Relaxed point defects in Ca2SnBr6 (R-3m)

Each is one defect in a periodic cell, named by the atoms that it adds and removes. Nearby atoms may have rearranged, and its site needn't be the most stable one. Unless it was free, the lattice is the bulk crystal's, which may come from another functional.

Br in place of one Sn atom (Br43Ca14Sn6, charge +3), relaxed in r2SCAN+rVV10:
63
Lattice="-8.4913 -7.3537 0 2.1228 -11.0306 0 0 -2.4512 18.8562" pbc="T T T"
Sn -6.536 -10.993 0.027
Sn -4.221 -14.504 0.121
Sn -2.256 -3.813 0.208
Sn 0.105 -7.424 0.692
Sn -1.807 -10.891 1.089
Br -6.335 -5.734 1.406
Br -4.767 -9.424 1.601
Br -2.718 -6.088 1.58
Br 0.674 -9.878 1.71
Br -2.075 -13.957 1.867
Br -5.669 -13.303 1.914
Br -0.334 -3.285 1.861
Br -2.111 -11.066 4.403
Br 0.009 -7.311 4.472
Br -6.312 -18.494 4.644
Br -6.401 -11.046 4.621
Br -4.171 -14.82 4.723
Br -4.305 -7.309 4.663
Br -2.219 -3.76 4.767
Ca -2.13 -8.574 6.089
Ca -6.376 -15.995 6.179
Ca -4.263 -12.307 6.175
Ca 0.022 -12.296 6.23
Ca -6.359 -8.617 6.299
Ca -0.01 -4.94 6.251
Ca -4.262 -4.953 6.452
Br -6.367 -13.539 7.716
Br -4.163 -9.862 7.683
Br -0.053 -9.803 7.652
Br -4.333 -17.208 7.843
Br -2.147 -13.403 7.779
Br -2.068 -6.246 7.791
Br -0.013 -2.504 7.788
Br -6.41 -18.448 10.921
Br -6.358 -10.909 10.94
Br -2.013 -10.791 10.942
Br -2.285 -3.516 10.943
Br -4.338 -14.587 11.017
Br -4.264 -7.225 11.033
Br 0.012 -7.241 10.988
Ca -4.12 -12.033 12.348
Ca -0.113 -4.708 12.338
Ca -6.42 -16.047 12.369
Ca -6.373 -8.494 12.541
Ca -2.196 -15.803 12.581
Ca -0.053 -12.151 12.582
Ca -2.123 -8.399 12.582
Br -6.263 -13.421 13.942
Br -4.332 -17.066 14.13
Br -2.219 -13.319 14.148
Br -2.095 -5.917 14.116
Br -0.042 -2.362 14.091
Br -4.242 -9.714 14.164
Br 0.011 -9.669 14.171
Br -6.732 -12.104 16.059
Br -0.798 -7.46 17.338
Br -4.426 -6.887 17.328
Br -6.238 -17.594 17.486
Br -3.859 -14.703 17.688
Br -0.188 -15 17.916
Br -1.671 -11.306 17.887
Br -7.349 -10.667 18.079
Sn -4.515 -9.857 18.545

Br in place of one Sn atom (Br43Ca14Sn6, charge -1), relaxed in r2SCAN+rVV10:
63
Lattice="-8.4913 -7.3537 0 2.1228 -11.0306 0 0 -2.4512 18.8562" pbc="T T T"
Sn 0.02 -7.322 0.139
Sn -1.942 -3.56 0.161
Sn -1.934 -10.983 0.253
Br -7.325 -6.69 0.955
Br -4.192 -10.002 1.715
Br -2.104 -5.898 1.695
Br -6.262 -13.497 1.769
Br -1.939 -13.315 1.882
Br 0.164 -2.883 1.874
Br -0.355 -9.447 2.031
Br -4.247 -7.326 4.746
Br -6.36 -18.369 4.77
Br -4.224 -14.699 4.797
Br -6.335 -11.043 4.866
Br -2.144 -11.038 4.858
Br 0.025 -7.262 4.855
Br -2.094 -3.676 4.856
Ca -6.359 -15.921 6.32
Ca 0.015 -12.237 6.329
Ca -6.359 -8.56 6.31
Ca -2.115 -8.555 6.298
Ca -4.234 -4.895 6.336
Ca -4.232 -12.258 6.387
Ca 0.02 -4.866 6.414
Br -4.241 -17.15 7.885
Br -6.346 -13.492 7.933
Br -2.095 -13.486 7.914
Br -4.233 -9.764 7.894
Br 0.004 -9.781 7.884
Br -2.132 -6.133 7.91
Br 0.017 -2.392 7.919
Br -2.1 -11.06 10.938
Br -4.257 -7.352 10.922
Br -6.374 -18.377 10.982
Br -4.266 -14.711 10.95
Br -6.393 -11.023 10.965
Br 0.037 -7.33 10.967
Br -2.084 -3.662 10.975
Ca -2.113 -8.586 12.446
Ca -2.117 -15.927 12.471
Ca -4.261 -12.246 12.491
Ca -6.356 -8.569 12.527
Ca -6.363 -15.941 12.559
Ca 0.008 -12.256 12.561
Ca 0.008 -4.897 12.577
Br -4.194 -17.144 14.034
Br -2.174 -13.475 14.016
Br -4.203 -9.788 13.996
Br -2.149 -6.172 14.006
Br -6.349 -13.497 14.068
Br -0.037 -9.791 14.056
Br 0.034 -2.426 14.097
Br -0.254 -14.771 16.681
Br -5.836 -11.27 16.972
Br -6.269 -17.788 17.063
Br -4.262 -7.495 17.144
Br -0.07 -7.281 17.166
Br -4.004 -14.9 17.337
Br -2.142 -10.864 17.293
Br 1.503 -13.808 18.198
Sn -6.315 -13.535 18.833
Sn -4.409 -9.834 18.775
Sn -4.295 -17.293 18.853

Br in place of one Sn atom (Br43Ca14Sn6, charge -3), relaxed in r2SCAN+rVV10:
63
Lattice="-8.4913 -7.3537 0 2.1228 -11.0306 0 0 -2.4512 18.8562" pbc="T T T"
Sn -1.964 -3.334 0.022
Sn -6.364 -10.921 0.109
Sn -4.355 -7.397 0.135
Sn 0.016 -7.246 0.149
Br -6.388 -6.016 1.654
Br -2.241 -5.945 1.725
Br -6.126 -13.603 1.823
Br -1.966 -13.316 1.786
Br -4.206 -10.076 1.835
Br -0.466 -9.514 1.932
Br -0.18 -2.861 2.067
Br -6.37 -18.395 4.707
Br -4.259 -7.307 4.734
Br 0.052 -7.281 4.744
Br -4.161 -14.711 4.816
Br -6.334 -11.071 4.817
Br -2.139 -11.102 4.798
Br -2.178 -3.74 4.873
Ca -2.1 -8.578 6.131
Ca -6.34 -15.938 6.204
Ca 0.011 -12.272 6.245
Ca -6.365 -8.579 6.213
Ca -4.221 -12.271 6.332
Ca 0.01 -4.9 6.306
Ca -4.246 -4.936 6.392
Br 0.012 -9.786 7.755
Br -4.209 -9.743 7.803
Br 0.009 -2.432 7.843
Br -4.286 -17.2 7.855
Br -6.34 -13.516 7.856
Br -2.089 -13.479 7.904
Br -2.088 -6.211 7.86
Br -2.004 -10.982 10.785
Br -6.264 -18.324 10.923
Br -6.318 -10.909 10.855
Br 0.174 -7.333 10.853
Br -3.987 -14.787 11.162
Br -4.18 -7.099 11.182
Br -2.207 -3.738 11.179
Ca -4.17 -12.186 12.35
Ca -2.017 -8.572 12.374
Ca 0.099 -12.198 12.467
Ca 0.111 -4.866 12.453
Ca -6.255 -15.869 12.555
Ca -6.285 -8.501 12.561
Ca -1.945 -15.842 13.464
Br -4.135 -9.784 13.928
Br -6.239 -13.363 13.963
Br -2.096 -12.975 14.048
Br 0.082 -9.764 13.97
Br -1.656 -6.366 14.034
Br 0.067 -2.433 14.028
Br -4.388 -17.231 14.212
Br -1.5 -15.604 16.195
Br -4.396 -7.852 17.136
Br -4.629 -14.577 17.195
Br -6.213 -11.135 17.204
Br -1.924 -10.858 17.206
Br 0.032 -7.296 17.178
Br -6.391 -18.196 17.295
Br 0.922 -14.133 18.271
Sn -4.233 -17.204 18.758
Sn -1.78 -13.463 18.804

Br in place of one Sn atom (Br43Ca14Sn6, charge +2, atomic moments summing to 0.8 μB), relaxed in r2SCAN+rVV10:
63
Lattice="-8.4913 -7.3537 0 2.1228 -11.0306 0 0 -2.4512 18.8562" pbc="T T T"
Sn -6.394 -11.115 0.05
Sn -4.253 -14.541 0.064
Sn -2.259 -3.824 0.182
Sn 0.105 -7.45 0.555
Sn -1.808 -10.927 0.79
Br -6.316 -5.884 1.463
Br -4.771 -9.452 1.623
Br -2.674 -6.114 1.565
Br 0.622 -9.887 1.681
Br -0.341 -3.232 1.802
Br -1.958 -13.922 1.866
Br -5.766 -13.231 1.913
Br -2.135 -11.067 4.551
Br -0.01 -7.317 4.597
Br -6.343 -18.47 4.705
Br -4.2 -14.789 4.744
Br -6.423 -11.025 4.722
Br -4.306 -7.33 4.728
Br -2.188 -3.759 4.831
Ca -6.391 -15.974 6.225
Ca -4.264 -12.284 6.231
Ca -2.141 -8.59 6.183
Ca -0.012 -12.284 6.278
Ca -6.383 -8.6 6.35
Ca -0.02 -4.936 6.338
Ca -4.271 -4.944 6.444
Br -0.042 -9.801 7.748
Br -6.361 -13.53 7.794
Br -2.162 -13.428 7.838
Br -4.206 -9.845 7.779
Br -4.328 -17.181 7.882
Br -2.109 -6.229 7.859
Br -0.034 -2.476 7.857
Br -6.388 -18.404 10.904
Br -6.352 -10.927 10.935
Br -2.067 -10.837 10.931
Br -2.229 -3.555 10.934
Br -4.279 -14.613 10.979
Br 0.01 -7.26 10.961
Br -4.248 -7.239 11.006
Ca -6.388 -15.994 12.377
Ca -4.159 -12.093 12.386
Ca -0.066 -4.747 12.372
Ca -0.042 -12.153 12.513
Ca -6.365 -8.496 12.507
Ca -2.158 -15.819 12.563
Ca -2.118 -8.432 12.555
Br -6.306 -13.45 13.962
Br -0.046 -2.337 14.044
Br -4.297 -17.076 14.103
Br -2.174 -13.337 14.111
Br -4.243 -9.723 14.128
Br 0.015 -9.69 14.108
Br -2.081 -5.954 14.093
Br -6.806 -11.981 16.139
Br -0.72 -7.454 17.341
Br -4.256 -6.969 17.264
Br -6.376 -17.593 17.386
Br -3.918 -14.546 17.559
Br -1.623 -11.328 17.711
Br -0.18 -15.002 17.806
Br -7.39 -10.498 17.992
Sn -4.589 -9.798 18.604

Br in place of one Sn atom (Br43Ca14Sn6, charge -2, atomic moments summing to 0.8 μB), loosely relaxed in r2SCAN+rVV10:
63
Lattice="-8.4913 -7.3537 0 2.1228 -11.0306 0 0 -2.4512 18.8562" pbc="T T T"
Sn -6.373 -11.037 0.095
Sn -0.03 -7.282 0.142
Sn -4.316 -7.404 0.284
Br -6.123 -13.519 1.727
Br -1.846 -13.301 1.655
Br -6.377 -5.947 1.66
Br -2.257 -5.837 1.656
Br -4.399 -10.237 1.784
Br 0.055 -2.925 1.787
Br -0.623 -9.478 1.864
Br -6.359 -18.408 4.707
Br -4.243 -7.349 4.714
Br -4.181 -14.674 4.775
Br -6.352 -11.06 4.844
Br -2.135 -11.083 4.796
Br 0.044 -7.277 4.75
Br -2.096 -3.691 4.81
Ca -6.331 -15.934 6.211
Ca -2.093 -8.573 6.196
Ca 0.019 -12.259 6.281
Ca -6.358 -8.572 6.269
Ca -4.223 -4.913 6.297
Ca -4.22 -12.261 6.353
Ca 0.017 -4.899 6.356
Br -4.24 -17.157 7.835
Br 0.033 -9.777 7.785
Br -4.203 -9.747 7.838
Br -6.328 -13.524 7.874
Br -2.081 -13.5 7.886
Br -2.118 -6.173 7.859
Br 0.009 -2.425 7.88
Br -1.988 -10.976 10.837
Br -6.253 -18.32 10.934
Br -6.286 -10.922 10.883
Br 0.161 -7.316 10.885
Br -3.951 -14.788 11.203
Br -4.157 -7.077 11.218
Br -2.198 -3.727 11.205
Ca -4.141 -12.188 12.389
Ca -2.003 -8.554 12.422
Ca -6.252 -15.865 12.547
Ca 0.12 -12.191 12.491
Ca 0.124 -4.849 12.466
Ca -6.273 -8.506 12.551
Ca -1.964 -15.853 13.416
Br -6.23 -13.361 13.985
Br -4.13 -9.784 13.96
Br 0.099 -9.751 14.004
Br -2.055 -13.014 14.109
Br -1.668 -6.312 14.094
Br 0.094 -2.426 14.06
Br -4.394 -17.239 14.222
Br -1.675 -15.71 16.291
Br -4.666 -14.509 17.194
Br -1.959 -10.779 17.201
Br -4.479 -7.994 17.171
Br 0.184 -7.258 17.156
Br -6.4 -18.217 17.32
Br -6.343 -11.225 17.482
Br 0.85 -14.104 18.187
Sn -2.019 -5.791 18.637
Sn -4.208 -17.259 18.704
Sn -1.804 -13.481 18.675

Ca in place of one Br atom (Br41Ca15Sn7, charge +1), loosely relaxed in r2SCAN+rVV10:
63
Lattice="-8.4913 -7.3537 0 2.1228 -11.0306 0 0 -2.4512 18.8562" pbc="T T T"
Sn -2.132 -11.074 0.178
Sn -4.284 -7.248 0.153
Sn -6.379 -18.021 0.514
Sn 0.387 -7.614 0.524
Br -1.69 -13.641 1.378
Br -5.807 -13.552 1.514
Br -4.623 -10.118 1.611
Br 0.135 -2.986 1.608
Br -2.254 -5.851 1.707
Br -6.121 -5.735 1.71
Br 0.017 -9.752 2.212
Br -4.24 -7.357 4.736
Br -6.309 -18.381 4.786
Br -4.23 -14.66 4.818
Br -6.364 -11.052 4.847
Br -2.174 -11.055 4.784
Br 0.03 -7.272 4.819
Br -2.08 -3.668 4.804
Ca 0.011 -12.242 6.302
Ca -6.348 -8.572 6.347
Ca -2.118 -8.567 6.301
Ca -4.222 -4.895 6.316
Ca -6.349 -15.914 6.354
Ca -4.251 -12.249 6.422
Ca 0.009 -4.872 6.423
Br -4.216 -17.135 7.892
Br -2.08 -13.479 7.922
Br -4.239 -9.753 7.911
Br -0.008 -9.798 7.882
Br -2.136 -6.148 7.908
Br -0.008 -2.393 7.94
Br -6.364 -13.492 7.979
Br -6.342 -18.186 10.931
Br -2.385 -10.892 10.873
Br -4.354 -7.142 10.998
Br -2.18 -3.833 10.992
Br -4.262 -14.63 11.14
Br -6.517 -10.979 11.087
Br -0.036 -7.287 11.091
Ca -0.127 -12.217 11.974
Ca -6.408 -8.464 12.472
Ca -2.304 -8.452 12.45
Ca -6.397 -15.824 12.647
Ca -4.335 -12.153 12.614
Ca -2.176 -15.848 12.737
Ca -0.079 -4.882 12.671
Br -0.205 -9.933 13.8
Br -1.986 -13.239 14.022
Br -0.194 -2.186 14.012
Br -4.341 -9.694 14.086
Br -4.33 -17.163 14.207
Br -6.423 -13.373 14.235
Br -2.174 -6.12 14.239
Ca 0.546 -11.589 16.096
Br -7.071 -16.243 16.68
Br -3.773 -14.539 17.137
Br -4.172 -7.66 17.18
Br 0.181 -14.202 17.271
Br -1.902 -10.918 17.316
Br -6.494 -10.764 17.326
Sn -4.837 -17.562 18.302
Sn -6.342 -13.467 18.572
Sn -1.938 -6.31 18.74

Ca in place of one Br atom (Br41Ca15Sn7, charge +3), relaxed in r2SCAN+rVV10:
63
Lattice="-8.4913 -7.3537 0 2.1228 -11.0306 0 0 -2.4512 18.8562" pbc="T T T"
Sn -4.221 -7.28 0.027
Sn -6.207 -18.056 0.051
Sn 0.38 -7.281 0.067
Sn -6.326 -10.836 0.335
Sn -2.027 -3.74 0.417
Sn -2.082 -11.005 0.796
Br -1.633 -6.424 1.661
Br -6.235 -6.076 1.704
Br 0.102 -1.737 1.713
Br -2.585 -13.807 1.782
Br -6.274 -13.562 1.81
Br 0.428 -9.511 1.861
Br -4.241 -9.446 1.891
Br -2.095 -11.016 4.536
Br -6.384 -10.975 4.637
Br -2.097 -3.671 4.583
Br -4.214 -7.278 4.712
Br -6.305 -18.262 4.78
Br -4.29 -14.745 4.79
Br 0.082 -7.35 4.784
Ca -4.248 -12.236 6.211
Ca 0.034 -12.232 6.176
Ca -2.101 -8.56 6.252
Ca -6.342 -8.537 6.295
Ca -4.213 -4.864 6.301
Ca 0.018 -4.872 6.273
Ca -6.351 -15.901 6.475
Br -2.082 -13.404 7.769
Br -0.055 -9.86 7.842
Br -4.221 -9.815 7.768
Br -2.089 -6.124 7.812
Br -0.022 -2.414 7.799
Br -4.16 -17.151 7.896
Br -6.343 -13.369 7.877
Br -2.305 -10.97 10.838
Br -2.134 -3.908 10.797
Br -6.221 -18.32 10.892
Br -4.281 -14.746 10.943
Br -4.267 -7.505 10.935
Br -6.54 -10.997 10.964
Br -0.023 -7.547 11.033
Ca -0.026 -12.308 11.805
Ca -2.152 -16.079 12.357
Ca -4.395 -12.246 12.365
Ca -6.365 -8.597 12.541
Ca -0.06 -5.063 12.455
Ca -6.32 -15.962 12.557
Ca -2.201 -8.651 12.562
Br -2.095 -13.497 13.82
Br -0.019 -10.133 14.05
Br -0.211 -2.457 13.988
Br -6.394 -13.5 14.094
Br -4.299 -9.91 14.133
Br -2.188 -6.161 14.077
Br -4.22 -17.195 14.155
Ca -0.216 -12.556 15.674
Br -6.229 -11.087 17.318
Br -3.924 -7.037 17.35
Br -0.104 -14.707 17.541
Br -2.013 -11.356 17.489
Br -0.018 -7.029 17.458
Br -4.035 -14.418 17.618
Sn -4.233 -17.087 18.709

Ca in place of one Br atom (Br41Ca15Sn7, charge -1), relaxed in r2SCAN+rVV10:
63
Lattice="-8.4913 -7.3537 0 2.1228 -11.0306 0 0 -2.4512 18.8562" pbc="T T T"
Sn -6.385 -10.871 0.156
Sn -2.118 -3.833 0.24
Sn -2.247 -11.009 0.352
Sn 0.516 -7.221 0.673
Br -4.484 -16.72 0.823
Br -2.92 -6.049 1.65
Br -1.988 -13.464 1.717
Br -5.701 -13.082 1.666
Br -4.155 -9.662 1.927
Br 0.125 -9.95 2.021
Br -0.153 -3.456 2.141
Br -6.275 -18.392 4.826
Br -4.196 -14.684 4.841
Br -2.147 -11.028 4.825
Br 0.019 -7.29 4.755
Br -6.314 -10.962 4.903
Br -4.293 -7.28 4.881
Br -2.227 -3.683 4.909
Ca -6.355 -15.897 6.283
Ca 0.013 -12.22 6.279
Ca -2.115 -8.546 6.268
Ca 0.001 -4.861 6.295
Ca -4.232 -12.231 6.379
Ca -6.347 -8.545 6.442
Ca -4.261 -4.876 6.469
Br -6.381 -13.464 7.919
Br -4.19 -9.757 7.947
Br 0.024 -9.772 7.865
Br -2.069 -6.154 7.921
Br -0.035 -2.427 7.936
Br -4.284 -17.094 7.977
Br -2.089 -13.401 7.968
Br -2.144 -10.885 10.885
Br -2.042 -3.856 10.913
Br -6.036 -18.32 10.969
Br 0.122 -7.434 11.028
Br -4.026 -14.693 11.05
Br -6.294 -10.905 11.078
Br -4.147 -7.335 11.15
Ca 0.108 -12.23 11.971
Ca -4.169 -12.214 12.53
Ca 0.126 -4.957 12.531
Ca -6.17 -15.901 12.562
Ca -2.012 -8.573 12.648
Ca -1.955 -15.928 12.722
Ca -6.206 -8.527 12.81
Br -1.851 -13.265 13.941
Br -0.147 -2.368 13.888
Br 0.189 -9.992 13.981
Br -6.249 -13.477 14.073
Br -4.126 -17.042 14.216
Br -4.053 -9.884 14.172
Br -1.903 -6.145 14.161
Ca 0.23 -12.266 16.055
Br -6.726 -10.817 16.703
Br -0.361 -14.808 16.93
Br -4.137 -7.469 16.934
Br -4.213 -14.103 17.227
Br 0.377 -7.537 17.344
Br -1.643 -10.724 17.385
Sn -6.004 -18.156 17.639
Sn -4.459 -9.697 18.402
Sn 1.912 -13.614 18.755

Ca in place of one Br atom (Br41Ca15Sn7, charge +2, atomic moments summing to 0.6 μB), relaxed in r2SCAN+rVV10:
63
Lattice="-8.4913 -7.3537 0 2.1228 -11.0306 0 0 -2.4512 18.8562" pbc="T T T"
Sn -2.21 -11.108 0.325
Sn -6.41 -18.027 0.422
Sn -4.3 -7.248 0.489
Sn 0.512 -7.801 0.698
Br -1.965 -13.904 1.333
Br -0.01 -2.523 1.609
Br -5.905 -13.463 1.683
Br -4.75 -10.107 1.69
Br -1.895 -5.786 1.676
Br -6.343 -5.86 1.918
Br 0.009 -10.415 2.221
Br -4.227 -7.357 4.695
Br 0.04 -7.347 4.706
Br -2.109 -3.636 4.736
Br -6.28 -18.37 4.826
Br -4.234 -14.623 4.825
Br -2.236 -11.064 4.8
Br -6.357 -11.038 4.838
Ca 0.002 -12.236 6.289
Ca -2.12 -8.568 6.281
Ca -4.22 -4.877 6.288
Ca -0.009 -4.882 6.323
Ca -6.342 -15.901 6.355
Ca -6.341 -8.567 6.37
Ca -4.271 -12.242 6.48
Br -2.122 -6.138 7.844
Br -4.194 -17.107 7.871
Br -2.061 -13.477 7.914
Br -0.012 -9.788 7.856
Br -4.23 -9.722 7.921
Br -0.026 -2.424 7.897
Br -6.427 -13.48 7.95
Br -6.239 -18.155 10.842
Br -2.35 -10.858 10.82
Br -2.138 -3.779 10.94
Br 0.004 -7.206 10.993
Br -4.33 -7.114 10.95
Br -4.167 -14.521 11.058
Br -6.483 -10.896 11.053
Ca -0.04 -12.136 11.844
Ca -2.237 -8.403 12.356
Ca -6.319 -15.756 12.47
Ca -6.37 -8.402 12.491
Ca -2.128 -15.815 12.644
Ca -4.326 -12.069 12.559
Ca -0.037 -4.833 12.615
Br -0.1 -9.816 13.732
Br -1.943 -13.164 14.002
Br -0.189 -2.149 14.001
Br -4.258 -9.625 14.067
Br -4.299 -17.04 14.154
Br -6.386 -13.38 14.182
Br -2.145 -6.077 14.181
Ca 0.042 -11.813 15.823
Br 1.39 -9.443 16.938
Br -3.966 -14.633 17.199
Br -0.007 -14.273 17.296
Br -4.137 -7.761 17.274
Br -6.204 -10.848 17.415
Br -2.016 -11.032 17.609
Sn -4.376 -17.176 18.536
Sn -6.516 -13.367 18.677
Sn -1.988 -6.311 18.654

Sn in place of one Br atom (Br41Ca14Sn8, charge +1, atomic moments summing to 1.1 μB), loosely relaxed in r2SCAN+rVV10:
63
Lattice="-8.4913 -7.3537 0 2.1228 -11.0306 0 0 -2.4512 18.8562" pbc="T T T"
Sn -2.089 -11.116 0.141
Sn -2.042 -3.763 0.095
Sn -4.236 -7.387 0.23
Br -2.64 -13.879 1.646
Br -6.337 -13.542 1.583
Br -4.415 -9.978 1.715
Br 0.159 -9.699 1.715
Br -1.884 -6.146 1.717
Br -6.506 -6.036 1.698
Br 0.209 -2.52 1.66
Br -2.143 -11.054 4.712
Br -4.255 -7.345 4.711
Br -2.15 -3.659 4.707
Br -6.378 -18.374 4.769
Br -4.298 -14.71 4.812
Br -6.387 -11.052 4.777
Br 0.014 -7.357 4.781
Ca -4.264 -12.254 6.343
Ca -0.013 -12.253 6.301
Ca -6.378 -8.578 6.301
Ca -2.135 -8.58 6.288
Ca -4.258 -4.896 6.304
Ca -0.026 -4.898 6.316
Ca -6.391 -15.936 6.376
Br -2.147 -6.129 7.848
Br -4.236 -17.167 7.869
Br -6.398 -13.461 7.897
Br -2.119 -13.476 7.864
Br -4.253 -9.783 7.855
Br -0.046 -9.816 7.87
Br -0.017 -2.439 7.855
Br -6.349 -18.292 10.976
Br -4.233 -14.611 10.996
Br -6.396 -10.986 11.028
Br -2.161 -10.919 10.986
Br -4.221 -7.261 10.981
Br -0.006 -7.283 11.028
Br -2.048 -3.625 10.983
Ca -0.021 -12.172 12.438
Ca -6.35 -15.843 12.52
Ca -2.077 -15.824 12.506
Ca -6.337 -8.502 12.48
Ca -4.248 -12.176 12.568
Ca -2.142 -8.488 12.566
Ca 0.011 -4.865 12.608
Br -4.184 -17.069 14.06
Br -2.086 -13.382 14.084
Br 0.006 -9.763 14.106
Br -4.258 -9.716 14.127
Br -2.147 -6.043 14.139
Br -0.022 -2.319 14.119
Br -6.349 -13.443 14.176
Sn -6.211 -18.426 16.73
Br -0.261 -7.366 17.144
Br -3.948 -14.827 17.223
Br -0.034 -14.654 17.183
Br -6.215 -10.934 17.224
Br -2.228 -11.222 17.318
Br -4.205 -7.434 17.307
Sn 2.096 -13.396 18.748
Sn 0.094 -9.928 18.722
Sn -4.338 -17.259 18.779
Sn -6.364 -13.462 18.76

Sn in place of one Br atom (Br41Ca14Sn8, charge +3), relaxed in r2SCAN+rVV10:
63
Lattice="-8.4913 -7.3537 0 2.1228 -11.0306 0 0 -2.4512 18.8562" pbc="T T T"
Sn -2.086 -11.035 0.134
Sn -2.183 -3.672 0.328
Sn -4.12 -7.411 0.386
Sn -6.351 -10.965 0.59
Br -2.615 -13.758 1.627
Br -6.315 -13.847 1.719
Br 0.082 -9.788 1.659
Br -1.545 -6.461 1.684
Br -6.578 -6.054 1.706
Br -0.016 -1.818 1.676
Br -4.043 -9.922 1.929
Br -6.368 -11.06 4.604
Br -4.209 -7.356 4.632
Br -2.1 -3.68 4.593
Br -4.267 -14.736 4.743
Br -2.06 -11.079 4.706
Br -6.358 -18.349 4.763
Br 0.058 -7.425 4.756
Ca -6.345 -8.593 6.246
Ca -4.226 -4.908 6.243
Ca 0.008 -4.934 6.236
Ca -4.227 -12.275 6.275
Ca 0.041 -12.287 6.306
Ca -2.101 -8.607 6.289
Ca -6.343 -15.948 6.382
Br -4.184 -17.195 7.848
Br -2.096 -13.506 7.82
Br -4.246 -9.821 7.815
Br -2.123 -6.129 7.796
Br 0.05 -2.51 7.804
Br -6.362 -13.45 7.853
Br -0.002 -9.836 7.89
Br -6.381 -18.606 10.896
Br -4.16 -14.604 10.932
Br -0.173 -7.26 10.907
Br -2.103 -11.01 11.028
Br -4.411 -7.325 11.027
Br -2.152 -3.705 10.984
Br -6.407 -11.188 11.128
Ca -6.415 -15.983 11.92
Ca -2.139 -15.902 12.531
Ca -0.017 -12.328 12.513
Ca -2.256 -8.523 12.466
Ca -4.163 -12.233 12.577
Ca -6.422 -8.7 12.554
Ca -0.134 -4.917 12.588
Br -4.452 -17.092 14.042
Br 0.062 -9.715 13.99
Br -6.418 -13.78 14.127
Br -2.114 -13.495 14.182
Br -4.268 -9.803 14.164
Br -2.216 -6.163 14.151
Br -0.054 -2.468 14.221
Sn -6.463 -15.947 15.901
Br -0.016 -15.018 17.323
Br -4.416 -14.471 17.341
Br -2.274 -11.094 17.372
Br -3.956 -7.482 17.43
Br 0.015 -7.083 17.389
Br -6.157 -11.188 17.524
Sn -8.448 -9.75 18.616
Sn -4.337 -17.409 18.81
Sn 0.172 -9.995 18.834

Sn in place of one Br atom (Br41Ca14Sn8, charge -1), loosely relaxed in r2SCAN+rVV10:
63
Lattice="-8.4913 -7.3537 0 2.1228 -11.0306 0 0 -2.4512 18.8562" pbc="T T T"
Sn -6.276 -11.045 0.039
Sn -4.31 -7.375 0.079
Sn -4.483 -14.826 0.154
Sn -0.003 -7.665 0.322
Br -1.574 -13.326 1.514
Br 0.048 -2.475 1.49
Br -4.141 -10.059 1.738
Br -6.453 -13.239 1.878
Br 0.186 -10.148 1.928
Br -6.662 -6.295 1.882
Br -2.572 -5.694 1.917
Br -4.233 -14.679 4.732
Br -6.378 -10.955 4.825
Br -2.089 -11.046 4.823
Br -4.29 -7.384 4.806
Br -0.027 -7.345 4.752
Br -2.102 -3.58 4.83
Br -6.382 -18.434 4.88
Ca -6.368 -15.914 6.263
Ca -4.253 -12.241 6.293
Ca -2.134 -8.57 6.3
Ca -4.242 -4.884 6.254
Ca -0.004 -4.879 6.292
Ca -0.008 -12.238 6.44
Ca -6.375 -8.566 6.421
Br -6.375 -13.476 7.839
Br -2.135 -6.108 7.84
Br -4.244 -17.079 7.869
Br -2.173 -13.504 7.89
Br -4.215 -9.814 7.907
Br 0.001 -9.728 7.893
Br -0.003 -2.482 7.954
Br -6.377 -18.354 10.945
Br -2.157 -11.056 10.914
Br -4.291 -7.272 10.905
Br 0.016 -7.268 10.919
Br -4.243 -14.647 10.977
Br -6.378 -11.02 10.981
Br -2.119 -3.669 10.978
Ca -2.153 -8.542 12.384
Ca -6.382 -15.893 12.499
Ca -0.012 -12.227 12.507
Ca -6.374 -8.543 12.509
Ca -2.126 -15.887 12.551
Ca -4.257 -12.213 12.567
Ca -0.002 -4.881 12.573
Br -0.076 -9.752 13.945
Br -4.253 -17.119 14.032
Br -4.228 -9.725 14.007
Br -2.137 -6.164 14.046
Br -6.371 -13.475 14.083
Br -2.118 -13.423 14.075
Br -0.001 -2.405 14.054
Sn -6.576 -18.049 16.897
Br 0.018 -14.754 17.009
Br -6.244 -10.961 17.134
Br 0.614 -8.043 17.121
Br -4.028 -14.904 17.168
Br -2.214 -10.667 17.196
Br -4.496 -7.462 17.286
Sn -2.02 -13.588 18.62
Sn 2.018 -13.024 18.806
Sn -2.047 -6.287 18.775
